Relaxed structures from a DFT study of Cu at the coincidence interface of Rh(111) with N-terminated TiN(111)

They can include metastable forms and reference structures, such as a clean host or a free molecule. Learned potentials proposed many of the starting structures, and made any amorphous part.

A periodic cell (CuN52Rh95Ti39), relaxed in r2SCAN with the first 42 atoms held:
187
Lattice="10.7495 0 0 -5.3747 9.3093 0 -5.3747 3.1031 21.6533" pbc="T T T"
Ti 5.374 3.112 17.783
Ti -2.484 3.81 17.783
Ti 0.38 4.551 17.793
Ti 3.301 5.223 17.793
Ti -4.519 5.936 17.786
Ti -1.626 6.723 17.834
Ti 1.259 7.416 17.793
Ti -6.606 8.067 17.834
Ti -0.823 9.596 17.786
Ti -8.7 10.267 17.783
Ti -5.842 10.967 17.786
Ti -2.952 11.709 17.834
Ti -3.728 8.833 17.927
N 0.761 2.892 18.72
N 3.7 3.566 18.724
N -1.254 5.034 18.724
N 1.647 5.73 18.673
N -6.202 6.382 18.72
N -0.368 7.916 18.72
N 2.494 8.59 18.724
N -3.282 7.118 18.843
N -5.437 9.304 18.843
N -2.466 10.077 18.843
N -4.146 4.289 18.853
N 0.416 10.743 18.853
N -7.455 11.467 18.853
Rh -2.357 3.338 20.601
Rh 0.396 3.372 20.629
Rh 3.08 3.438 20.626
Rh -5.03 3.458 20.601
Rh -1.055 5.634 20.626
Rh -6.436 5.826 20.629
Rh -3.788 5.757 20.551
Rh -2.447 7.959 20.623
Rh 0.23 7.992 20.629
Rh -7.835 8.117 20.626
Rh -5.126 8.16 20.623
Rh -1.035 10.319 20.551
Rh -9.172 10.393 20.601
Rh -6.362 10.422 20.551
Rh -3.612 10.38 20.623
Rh 1.647 5.73 20.652
Rh 2.983 1.825 1.14
Rh 0.298 1.858 1.141
Rh 1.621 4.159 1.139
Rh -2.388 6.529 1.138
Rh 0.317 6.543 1.135
Rh 3.031 6.479 1.135
Rh 5.687 6.487 1.139
Rh -1.019 8.84 1.139
Rh 4.372 8.829 1.138
Rh 5.694 1.844 1.159
Rh 8.376 1.856 1.16
Rh 4.328 4.139 1.156
Rh -1.052 4.207 1.159
Rh 7.025 4.173 1.159
Rh -3.72 8.832 1.16
Rh 1.694 8.837 1.155
Rh -1.023 1.066 3.334
Rh 1.662 1.07 3.33
Rh 4.346 1.072 3.334
Rh 7.039 1.067 3.347
Rh -2.364 3.405 3.343
Rh 0.323 3.4 3.339
Rh 3.004 3.4 3.349
Rh 5.692 3.402 3.341
Rh -3.707 5.733 3.337
Rh -1.021 5.735 3.344
Rh 1.663 5.731 3.34
Rh 4.349 5.731 3.329
Rh 3.011 8.047 3.339
Rh -5.053 8.053 3.33
Rh -2.368 8.057 3.331
Rh 0.319 8.052 3.327
Rh -1.021 2.616 5.525
Rh 1.667 2.618 5.534
Rh 4.359 2.623 5.532
Rh 7.044 2.621 5.539
Rh -2.365 4.947 5.542
Rh 0.324 4.946 5.527
Rh 3.02 4.949 5.528
Rh 5.708 4.949 5.527
Rh -3.701 7.279 5.54
Rh -1.019 7.284 5.535
Rh 1.666 7.283 5.523
Rh 4.361 7.279 5.534
Rh -5.047 9.602 5.538
Rh -2.359 9.607 5.542
Rh 0.324 9.614 5.53
Rh 3.012 9.611 5.537
Rh 0.352 1.821 7.729
Rh 8.4 1.816 7.727
Rh 3.039 1.862 7.737
Rh 5.69 1.867 7.743
Rh -0.986 4.141 7.716
Rh -3.66 4.186 7.738
Rh 1.688 4.174 7.711
Rh 4.384 4.204 7.714
Rh -5.028 6.522 7.729
Rh -2.341 6.495 7.731
Rh 0.331 6.495 7.71
Rh 3.009 6.508 7.71
Rh -3.695 8.83 7.709
Rh -1.03 8.838 7.741
Rh 1.637 8.827 7.712
Rh 4.347 8.819 7.725
Rh -2.296 3.287 9.9
Rh 0.415 3.333 9.891
Rh 3.109 3.453 9.888
Rh 5.79 3.491 9.911
Rh -0.987 5.626 9.894
Rh 1.676 5.726 9.868
Rh 4.376 5.813 9.896
Rh -2.392 8.005 9.921
Rh 0.236 8.007 9.899
Rh -5.065 8.11 9.918
Rh 2.936 8.086 9.882
Rh -6.407 10.33 9.946
Rh -3.603 10.371 9.923
Cu 1.621 10.37 9.871
Rh -3.638 5.702 9.968
Rh -0.937 10.445 10.001
N -2.067 2.153 11.669
N -4.19 4.345 11.684
N -3.323 7.172 11.663
N -5.395 9.304 11.667
N -2.521 10.017 11.685
N 0.364 10.711 11.674
N 0.782 2.874 11.8
N 3.648 3.554 11.81
N -1.269 5.077 11.798
N 1.637 5.733 11.845
N 4.536 6.431 11.795
N -0.423 7.889 11.793
N 2.497 8.586 11.781
Ti 6.99 2.631 12.602
Ti 4.095 1.865 12.721
Ti -0.875 3.389 12.678
Ti 2.018 4.049 12.731
Ti 4.903 4.745 12.697
Ti -2.949 5.522 12.742
Ti -0.02 6.234 12.729
Ti 2.898 6.925 12.719
Ti -4.984 7.653 12.736
Ti -2.101 8.346 12.741
Ti 0.838 9.066 12.683
Ti -7.02 9.809 12.718
Ti -4.154 10.504 12.733
N 5.359 3.102 14.027
N -2.508 3.819 14.02
N 2.045 10.276 14.024
N 2.454 2.379 14.071
N 0.388 4.537 14.083
N 3.291 5.254 14.085
N -4.561 5.979 14.057
N -1.679 6.695 14.068
N 1.223 7.41 14.081
N -6.624 8.123 14.062
N -3.742 8.834 14.062
N -0.857 9.556 14.054
N -5.808 10.974 14.052
Ti -4.152 4.285 15.237
Ti 0.412 10.749 15.232
Ti -7.47 11.475 15.231
Ti 0.787 2.851 15.263
Ti 3.709 3.555 15.259
Ti -1.281 5.026 15.256
Ti 1.64 5.734 15.259
Ti -6.193 6.437 15.261
Ti -3.32 7.179 15.291
Ti -0.433 7.906 15.263
Ti 2.485 8.616 15.255
Ti -5.383 9.299 15.286
Ti -2.515 10.024 15.287
N 2.05 4.056 16.434
N -0.016 6.213 16.434
N 2.885 6.927 16.433
N -3.735 2.628 16.46
N -0.853 3.34 16.453
N 4.956 4.768 16.453
N -2.913 5.484 16.466
N -4.967 7.646 16.499
N -2.089 8.361 16.499
N 0.816 9.085 16.451
N -7.047 9.798 16.463
N -4.15 10.496 16.497
N -1.246 11.221 16.465

A periodic cell (CuN52Rh95Ti39), relaxed in r2SCAN with the first 42 atoms held:
187
Lattice="10.7495 0 0 -5.3747 9.3093 0 -5.3747 3.1031 21.6533" pbc="T T T"
Ti 5.374 3.112 17.783
Ti -2.484 3.81 17.783
Ti 0.38 4.551 17.793
Ti 3.301 5.223 17.793
Ti -4.519 5.936 17.786
Ti -1.626 6.723 17.834
Ti 1.259 7.416 17.793
Ti -6.606 8.067 17.834
Ti -0.823 9.596 17.786
Ti -8.7 10.267 17.783
Ti -5.842 10.967 17.786
Ti -2.952 11.709 17.834
Ti -3.728 8.833 17.927
N 0.761 2.892 18.72
N 3.7 3.566 18.724
N -1.254 5.034 18.724
N 1.647 5.73 18.673
N -6.202 6.382 18.72
N -0.368 7.916 18.72
N 2.494 8.59 18.724
N -3.282 7.118 18.843
N -5.437 9.304 18.843
N -2.466 10.077 18.843
N -4.146 4.289 18.853
N 0.416 10.743 18.853
N -7.455 11.467 18.853
Rh -2.357 3.338 20.601
Rh 0.396 3.372 20.629
Rh 3.08 3.438 20.626
Rh -5.03 3.458 20.601
Rh -1.055 5.634 20.626
Rh -6.436 5.826 20.629
Rh -3.788 5.757 20.551
Rh -2.447 7.959 20.623
Rh 0.23 7.992 20.629
Rh -7.835 8.117 20.626
Rh -5.126 8.16 20.623
Rh -1.035 10.319 20.551
Rh -9.172 10.393 20.601
Rh -6.362 10.422 20.551
Rh -3.612 10.38 20.623
Rh 1.647 5.73 20.652
Rh 2.974 1.821 1.14
Rh 0.287 1.853 1.139
Rh 1.609 4.155 1.135
Rh -2.4 6.526 1.138
Rh 0.305 6.541 1.133
Rh 3.022 6.475 1.133
Rh 5.677 6.483 1.138
Rh -1.029 8.838 1.14
Rh 4.362 8.825 1.138
Rh 5.683 1.838 1.164
Rh 8.365 1.851 1.161
Rh 4.32 4.134 1.159
Rh -1.067 4.203 1.155
Rh 7.013 4.168 1.162
Rh -3.731 8.828 1.16
Rh 1.684 8.833 1.157
Rh -1.04 1.059 3.335
Rh 1.64 1.065 3.33
Rh 4.325 1.067 3.342
Rh -2.381 3.397 3.345
Rh 0.304 3.395 3.331
Rh 2.979 3.395 3.344
Rh -3.725 5.726 3.335
Rh -1.039 5.727 3.342
Rh 1.644 5.721 3.331
Rh 4.328 5.722 3.326
Rh -5.072 8.046 3.332
Rh -2.386 8.05 3.327
Rh 0.301 8.043 3.327
Rh 2.992 8.039 3.34
Rh 7.024 1.059 3.352
Rh 5.672 3.398 3.355
Rh -1.048 2.602 5.53
Rh 1.638 2.605 5.536
Rh 4.332 2.61 5.542
Rh 7.017 2.612 5.54
Rh -2.39 4.936 5.539
Rh 0.295 4.935 5.524
Rh 2.991 4.939 5.525
Rh 5.682 4.942 5.53
Rh -3.73 7.271 5.537
Rh -1.046 7.275 5.53
Rh 1.642 7.274 5.523
Rh 4.338 7.268 5.532
Rh -5.077 9.588 5.543
Rh -2.389 9.597 5.532
Rh 0.296 9.603 5.528
Rh 2.986 9.598 5.54
Rh 0.311 1.797 7.735
Rh 2.978 1.847 7.729
Rh 8.364 1.783 7.746
Rh 5.64 1.855 7.74
Rh -1.023 4.125 7.714
Rh 1.647 4.164 7.71
Rh 4.345 4.199 7.714
Rh 7.057 4.169 7.735
Rh -2.379 6.479 7.726
Rh 0.295 6.481 7.705
Rh 2.984 6.496 7.707
Rh 5.694 6.504 7.716
Rh -3.74 8.806 7.716
Rh -1.082 8.816 7.727
Rh 1.604 8.811 7.71
Rh 4.322 8.801 7.745
Rh -2.331 3.271 9.906
Rh 0.371 3.321 9.894
Rh 3.055 3.452 9.893
Rh 5.731 3.483 9.889
Rh -1.024 5.614 9.888
Rh 1.645 5.713 9.866
Rh 4.351 5.828 9.883
Rh -2.432 7.974 9.905
Rh 0.205 8.004 9.894
Cu -5.094 8.086 9.916
Rh 2.866 8.066 9.886
Rh -3.676 10.352 9.928
Rh 1.516 10.368 9.909
Rh -3.663 5.667 9.971
Rh -6.452 10.295 9.994
Rh -1.07 10.424 9.952
N -2.018 2.166 11.687
N -4.175 4.352 11.675
N -3.323 7.184 11.664
N -5.377 9.31 11.67
N -2.494 10.032 11.666
N 0.392 10.701 11.687
N 0.799 2.878 11.798
N 3.665 3.553 11.799
N -1.252 5.084 11.803
N 1.65 5.736 11.845
N 4.561 6.45 11.782
N -0.405 7.9 11.798
N 2.533 8.578 11.794
Ti 7.023 2.637 12.601
Ti 4.12 1.87 12.726
Ti -0.849 3.401 12.693
Ti 2.037 4.05 12.728
Ti 4.918 4.752 12.683
Ti -2.934 5.535 12.729
Ti -0.004 6.243 12.728
Ti 2.919 6.92 12.718
Ti -4.969 7.667 12.744
Ti -2.081 8.354 12.733
Ti 0.87 9.068 12.69
Ti -6.99 9.813 12.736
Ti -4.136 10.508 12.727
N 5.376 3.109 14.019
N -2.496 3.823 14.023
N 2.063 10.28 14.023
N 2.47 2.382 14.067
N 0.403 4.542 14.087
N 3.307 5.257 14.081
N -4.548 5.983 14.053
N -1.67 6.7 14.065
N 1.238 7.411 14.084
N -6.61 8.128 14.066
N -3.727 8.842 14.058
N -0.842 9.556 14.054
N -5.79 10.981 14.059
Ti -4.147 4.291 15.228
Ti 0.422 10.752 15.231
Ti -7.463 11.479 15.236
Ti 0.799 2.855 15.265
Ti 3.72 3.559 15.257
Ti -1.273 5.031 15.259
Ti 1.65 5.736 15.258
Ti -6.181 6.441 15.262
Ti -3.31 7.185 15.289
Ti -0.424 7.91 15.262
Ti 2.497 8.616 15.257
Ti -5.37 9.304 15.29
Ti -2.504 10.028 15.286
N 2.059 4.058 16.434
N -0.01 6.216 16.434
N 2.892 6.928 16.434
N -3.729 2.63 16.46
N -0.846 3.344 16.453
N 4.964 4.77 16.452
N -2.906 5.487 16.465
N -4.96 7.648 16.5
N -2.081 8.363 16.498
N 0.822 9.088 16.452
N -7.04 9.801 16.465
N -4.142 10.499 16.498
N -1.238 11.223 16.465

A periodic cell (CuN52Rh95Ti39), relaxed in r2SCAN with the first 42 atoms held:
187
Lattice="10.7495 0 0 -5.3747 9.3093 0 -5.3747 3.1031 21.6533" pbc="T T T"
Ti 5.374 3.112 17.783
Ti -2.484 3.81 17.783
Ti 0.38 4.551 17.793
Ti 3.301 5.223 17.793
Ti -4.519 5.936 17.786
Ti -1.626 6.723 17.834
Ti 1.259 7.416 17.793
Ti -6.606 8.067 17.834
Ti -0.823 9.596 17.786
Ti -8.7 10.267 17.783
Ti -5.842 10.967 17.786
Ti -2.952 11.709 17.834
Ti -3.728 8.833 17.927
N 0.761 2.892 18.72
N 3.7 3.566 18.724
N -1.254 5.034 18.724
N 1.647 5.73 18.673
N -6.202 6.382 18.72
N -0.368 7.916 18.72
N 2.494 8.59 18.724
N -3.282 7.118 18.843
N -5.437 9.304 18.843
N -2.466 10.077 18.843
N -4.146 4.289 18.853
N 0.416 10.743 18.853
N -7.455 11.467 18.853
Rh -2.357 3.338 20.601
Rh 0.396 3.372 20.629
Rh 3.08 3.438 20.626
Rh -5.03 3.458 20.601
Rh -1.055 5.634 20.626
Rh -6.436 5.826 20.629
Rh -3.788 5.757 20.551
Rh -2.447 7.959 20.623
Rh 0.23 7.992 20.629
Rh -7.835 8.117 20.626
Rh -5.126 8.16 20.623
Rh -1.035 10.319 20.551
Rh -9.172 10.393 20.601
Rh -6.362 10.422 20.551
Rh -3.612 10.38 20.623
Rh 1.647 5.73 20.652
Rh 2.972 1.825 1.137
Rh 0.285 1.858 1.139
Rh 1.606 4.16 1.136
Rh -2.4 6.529 1.138
Rh 0.303 6.544 1.133
Rh 3.02 6.48 1.133
Rh 5.676 6.487 1.139
Rh -1.03 8.841 1.138
Rh 4.361 8.83 1.138
Rh 5.682 1.845 1.158
Rh 8.366 1.857 1.161
Rh 4.317 4.139 1.155
Rh -1.067 4.208 1.157
Rh 7.014 4.173 1.161
Rh -3.731 8.833 1.159
Rh 1.684 8.837 1.154
Rh -1.044 1.064 3.337
Rh 1.641 1.071 3.326
Rh 4.325 1.075 3.335
Rh 7.018 1.066 3.342
Rh 0.303 3.4 3.335
Rh 2.979 3.403 3.337
Rh 5.669 3.404 3.34
Rh -3.727 5.734 3.335
Rh -1.04 5.734 3.345
Rh 1.643 5.73 3.33
Rh 4.328 5.731 3.328
Rh 2.989 8.049 3.341
Rh -5.074 8.054 3.329
Rh -2.388 8.058 3.326
Rh 0.3 8.051 3.324
Rh -2.387 3.401 3.354
Rh -1.05 2.615 5.527
Rh 1.637 2.619 5.526
Rh 4.333 2.622 5.531
Rh 7.015 2.624 5.537
Rh -2.393 4.948 5.54
Rh 0.293 4.945 5.523
Rh 2.99 4.95 5.523
Rh 5.68 4.952 5.524
Rh -3.73 7.281 5.537
Rh -1.048 7.282 5.527
Rh 1.639 7.284 5.522
Rh 4.334 7.279 5.533
Rh -5.076 9.604 5.54
Rh -2.388 9.606 5.535
Rh 0.292 9.613 5.525
Rh 2.983 9.609 5.543
Rh 0.316 1.819 7.733
Rh 8.347 1.804 7.744
Rh 2.986 1.868 7.712
Rh 5.643 1.881 7.724
Rh -1.022 4.135 7.716
Rh -3.697 4.188 7.734
Rh 1.648 4.174 7.707
Rh 4.342 4.212 7.71
Rh -2.373 6.494 7.723
Rh 0.292 6.493 7.703
Rh 2.977 6.51 7.707
Rh 5.69 6.533 7.726
Rh -3.724 8.836 7.711
Rh -1.073 8.836 7.729
Rh 1.592 8.832 7.718
Rh 4.314 8.825 7.73
Rh -2.352 3.284 9.904
Rh 0.386 3.328 9.89
Rh 3.072 3.461 9.879
Rh 5.728 3.51 9.903
Rh -1.032 5.621 9.888
Rh -3.679 5.696 9.934
Rh 1.641 5.721 9.868
Rh 4.346 5.829 9.894
Rh -2.436 7.977 9.925
Rh 0.207 7.995 9.881
Rh -5.1 8.128 9.921
Rh 2.887 8.093 9.887
Rh -3.623 10.365 9.937
Cu -1.084 10.39 9.902
Rh 1.447 10.376 9.929
Rh -6.477 10.345 9.955
N -2.018 2.159 11.682
N -4.17 4.34 11.691
N -3.309 7.181 11.678
N -5.377 9.3 11.673
N -2.503 10.029 11.689
N 0.391 10.714 11.7
N 0.799 2.875 11.796
N 3.668 3.544 11.792
N -1.254 5.082 11.8
N 1.647 5.733 11.847
N 4.545 6.428 11.795
N -0.407 7.909 11.789
N 2.53 8.58 11.795
Ti 7.028 2.633 12.6
Ti 4.119 1.862 12.719
Ti -0.85 3.399 12.69
Ti 2.038 4.046 12.726
Ti 4.92 4.74 12.684
Ti -2.936 5.536 12.734
Ti -0.008 6.246 12.723
Ti 2.909 6.92 12.726
Ti -4.973 7.651 12.738
Ti -2.082 8.36 12.737
Ti 0.865 9.072 12.679
Ti -6.988 9.808 12.735
Ti -4.134 10.505 12.728
N 5.376 3.103 14.025
N -2.494 3.82 14.024
N 2.065 10.277 14.028
N 2.466 2.378 14.069
N 0.402 4.54 14.084
N 3.304 5.25 14.083
N -4.549 5.979 14.056
N -1.669 6.7 14.067
N 1.235 7.411 14.082
N -6.61 8.122 14.069
N -3.73 8.836 14.065
N -0.842 9.556 14.057
N -5.792 10.977 14.061
Ti -4.144 4.285 15.231
Ti 0.424 10.75 15.233
Ti -7.458 11.474 15.238
Ti 0.798 2.85 15.26
Ti 3.72 3.555 15.258
Ti -1.273 5.027 15.259
Ti 1.648 5.73 15.258
Ti -6.184 6.436 15.26
Ti -3.309 7.178 15.294
Ti -0.424 7.906 15.261
Ti 2.495 8.613 15.261
Ti -5.371 9.298 15.29
Ti -2.504 10.027 15.289
N 2.058 4.056 16.433
N -0.009 6.214 16.434
N 2.892 6.925 16.434
N -3.728 2.629 16.461
N -0.846 3.342 16.453
N 4.963 4.767 16.453
N -2.906 5.485 16.467
N -4.961 7.646 16.5
N -2.082 8.362 16.498
N 0.823 9.085 16.452
N -7.041 9.798 16.466
N -4.142 10.496 16.499
N -1.238 11.221 16.465

A periodic cell (CuN52Rh95Ti39), relaxed in r2SCAN with the first 42 atoms held:
187
Lattice="10.7495 0 0 -5.3747 9.3093 0 -5.3747 3.1031 21.6533" pbc="T T T"
Ti 5.374 3.112 17.783
Ti -2.484 3.81 17.783
Ti 0.38 4.551 17.793
Ti 3.301 5.223 17.793
Ti -4.519 5.936 17.786
Ti -1.626 6.723 17.834
Ti 1.259 7.416 17.793
Ti -6.606 8.067 17.834
Ti -0.823 9.596 17.786
Ti -8.7 10.267 17.783
Ti -5.842 10.967 17.786
Ti -2.952 11.709 17.834
Ti -3.728 8.833 17.927
N 0.761 2.892 18.72
N 3.7 3.566 18.724
N -1.254 5.034 18.724
N 1.647 5.73 18.673
N -6.202 6.382 18.72
N -0.368 7.916 18.72
N 2.494 8.59 18.724
N -3.282 7.118 18.843
N -5.437 9.304 18.843
N -2.466 10.077 18.843
N -4.146 4.289 18.853
N 0.416 10.743 18.853
N -7.455 11.467 18.853
Rh -2.357 3.338 20.601
Rh 0.396 3.372 20.629
Rh 3.08 3.438 20.626
Rh -5.03 3.458 20.601
Rh -1.055 5.634 20.626
Rh -6.436 5.826 20.629
Rh -3.788 5.757 20.551
Rh -2.447 7.959 20.623
Rh 0.23 7.992 20.629
Rh -7.835 8.117 20.626
Rh -5.126 8.16 20.623
Rh -1.035 10.319 20.551
Rh -9.172 10.393 20.601
Rh -6.362 10.422 20.551
Rh -3.612 10.38 20.623
Rh 1.647 5.73 20.652
Rh 2.978 1.83 1.139
Rh 0.295 1.862 1.143
Rh 1.614 4.165 1.135
Rh -2.393 6.535 1.138
Rh 3.028 6.485 1.133
Rh 5.683 6.492 1.139
Rh 0.311 6.551 1.133
Rh -1.022 8.846 1.14
Rh 4.367 8.835 1.141
Rh 5.689 1.85 1.16
Rh 8.373 1.861 1.162
Rh 4.324 4.144 1.156
Rh -1.059 4.212 1.156
Rh 7.02 4.178 1.161
Rh -3.725 8.838 1.161
Rh 1.691 8.843 1.156
Rh -1.032 1.074 3.344
Rh 1.655 1.079 3.336
Rh 4.339 1.084 3.334
Rh 7.032 1.077 3.345
Rh -2.37 3.415 3.346
Rh 0.315 3.415 3.334
Rh 2.992 3.411 3.341
Rh 5.683 3.412 3.345
Rh -3.713 5.742 3.338
Rh -1.027 5.746 3.342
Rh 1.656 5.737 3.329
Rh 4.341 5.739 3.329
Rh -5.059 8.062 3.331
Rh -2.373 8.065 3.329
Rh 0.313 8.06 3.332
Rh 3.003 8.057 3.342
Rh -1.031 2.629 5.528
Rh 1.656 2.63 5.531
Rh 4.35 2.634 5.537
Rh 7.035 2.636 5.538
Rh -2.372 4.963 5.542
Rh 0.311 4.959 5.524
Rh 3.008 4.962 5.523
Rh 5.7 4.964 5.527
Rh -3.709 7.292 5.543
Rh -1.025 7.299 5.541
Rh 1.656 7.295 5.523
Rh 4.353 7.288 5.534
Rh -5.057 9.615 5.543
Rh -2.374 9.62 5.532
Rh 0.311 9.623 5.53
Rh 2.999 9.62 5.545
Rh 0.338 1.835 7.731
Rh 8.381 1.821 7.736
Rh 3.014 1.877 7.725
Rh 5.67 1.892 7.731
Rh -3.671 4.215 7.738
Rh -0.997 4.162 7.713
Rh 1.669 4.193 7.704
Rh 4.367 4.229 7.711
Rh -5.036 6.545 7.731
Rh -2.341 6.516 7.74
Rh 0.318 6.519 7.722
Rh 2.997 6.524 7.708
Rh -3.696 8.842 7.715
Rh -1.039 8.846 7.745
Rh 1.623 8.839 7.71
Rh 4.34 8.836 7.729
Rh -2.31 3.313 9.898
Rh 0.398 3.352 9.894
Rh 3.08 3.475 9.889
Rh 5.769 3.534 9.909
Rh -0.999 5.633 9.897
Rh 1.679 5.728 9.857
Rh 4.365 5.842 9.892
Rh -2.377 8.034 9.935
Cu 0.234 8.018 9.916
Rh -5.077 8.141 9.921
Rh 2.914 8.092 9.883
Rh -3.624 10.39 9.921
Rh 1.557 10.411 9.888
Rh -1.01 10.493 9.94
Rh -3.641 5.743 9.965
Rh -6.459 10.355 9.965
N -2.028 2.155 11.685
N -4.185 4.331 11.69
N -3.317 7.161 11.668
N -5.383 9.3 11.671
N -2.508 10.02 11.676
N 0.371 10.682 11.667
N 0.791 2.871 11.798
N 3.654 3.541 11.805
N -1.265 5.073 11.8
N 1.636 5.736 11.837
N 4.539 6.422 11.799
N -0.423 7.888 11.768
N 2.508 8.566 11.789
Ti 7.008 2.616 12.592
Ti 4.105 1.855 12.733
Ti -0.86 3.389 12.688
Ti 2.026 4.049 12.725
Ti 4.909 4.733 12.691
Ti -2.946 5.514 12.737
Ti -0.023 6.245 12.717
Ti 2.898 6.912 12.721
Ti -4.979 7.642 12.733
Ti -2.086 8.342 12.736
Ti 0.841 9.053 12.69
Ti -7.002 9.794 12.728
Ti -4.141 10.502 12.734
N 5.368 3.096 14.024
N -2.502 3.813 14.023
N 2.05 10.27 14.018
N 2.463 2.375 14.068
N 0.394 4.535 14.084
N 3.296 5.247 14.085
N -4.556 5.975 14.057
N -1.677 6.691 14.066
N 1.227 7.402 14.081
N -6.618 8.119 14.065
N -3.734 8.829 14.061
N -0.851 9.547 14.051
N -5.798 10.968 14.055
Ti -4.152 4.278 15.233
Ti 0.418 10.745 15.232
Ti -7.467 11.469 15.229
Ti 0.793 2.845 15.261
Ti 3.712 3.551 15.259
Ti -1.276 5.022 15.26
Ti 1.641 5.729 15.258
Ti -6.191 6.434 15.261
Ti -3.318 7.176 15.291
Ti -0.431 7.902 15.259
Ti 2.488 8.611 15.256
Ti -5.376 9.296 15.288
Ti -2.509 10.02 15.289
N 2.054 4.053 16.434
N -0.015 6.21 16.434
N 2.888 6.924 16.434
N -3.732 2.625 16.459
N -0.85 3.338 16.452
N 4.959 4.765 16.452
N -2.91 5.482 16.465
N -4.964 7.643 16.499
N -2.086 8.358 16.498
N 0.819 9.082 16.451
N -7.045 9.796 16.464
N -4.146 10.493 16.498
N -1.242 11.218 16.465
